Relaxed point defects in SnTi3O8 (P2/m)

Each is one defect in a periodic cell, named by the atoms that it adds and removes. Nearby atoms may have rearranged, and its site needn't be the most stable one. Unless it was free, the lattice is the bulk crystal's, which may come from another functional.

One interstitial Ag atom (AgO48Sn6Ti18, net moment 1 μB), relaxed in r2SCAN with the lattice free:
73
Lattice="9.5145 -0.0092 -4.6061 -9.5151 0.0131 13.8814 -9.5084 -9.1008 18.5151" pbc="T T T"
Ti 4.901 -0.039 -1.935
Ag 4.461 -0.018 0.765
Ti 2.375 -1.653 2.384
O 3.293 -3.009 3.439
O 0.932 -1.523 3.69
Sn -0.026 -0.003 4.644
Sn 0.034 -3.056 4.668
O 3.931 -4.533 5.601
O -0.915 -1.538 5.643
O 1.505 -0.014 6.036
O 1.575 -3.024 6.059
O -3.055 0.004 6.13
Ti -2.345 -1.47 6.977
Ti 2.54 -4.591 7.089
O -1.511 -3.055 7.868
O -1.44 0.003 7.934
O 0.983 -4.544 8.32
O -3.866 -1.513 8.341
O 0.992 -1.539 8.321
Sn 0.032 -6.057 9.29
Ti -4.687 -3.084 9.251
Sn 0.017 -3.051 9.275
O -0.892 -1.509 10.245
O -0.946 -4.565 10.251
O -5.525 -1.34 10.385
O -3.218 -3.063 10.648
O -3.243 0.001 10.65
Ti -2.448 -4.666 11.524
Ti -7.213 -1.503 11.458
Ti -2.256 -1.665 11.577
O -1.499 -6.057 12.504
O -6.174 -3.07 12.495
O -1.496 -3.05 12.516
O -6.245 -6.039 12.611
O -3.879 -1.525 12.768
O -3.842 -4.645 12.97
Ti -4.825 -3.056 13.893
Ti -4.618 -6.036 13.954
O -5.582 -4.597 14.844
O -5.775 -1.976 14.937
O -5.522 -7.723 14.983
O -7.954 -6.065 15.285
O -3.229 -6.039 15.278
O -3.24 -3.013 15.272
O -8.064 -3.063 15.373
Ti -7.12 -7.462 16.183
Ti -2.232 -7.512 16.266
Ti -7.034 -4.501 16.259
O -6.359 -9.098 17.143
O -6.157 -6.098 17.137
O -3.878 -7.608 17.392
O -8.524 -7.547 17.557
O -8.514 -4.554 17.593
Sn -9.401 -9.097 18.537
Sn -9.493 -6.045 18.532
Ti -4.811 -6.064 18.551
O -10.406 -7.583 19.488
O -10.452 -4.539 19.511
O -5.76 -7.148 19.593
O -7.92 -9.074 19.963
O -8.027 -6.036 20.029
Ti -7.181 -7.524 20.85
Ti -11.96 -4.43 20.776
O -11.012 -9.094 21.722
O -6.17 -9.087 21.77
O -11.021 -6.061 21.759
O -8.564 -7.582 22.215
O -13.369 -4.457 22.213
O -10.416 -7.566 24.159
O -12.747 -6.093 24.507
Ti -11.831 -7.621 25.494
O -13.374 -7.567 26.853
Ti -14.291 -9.083 27.561
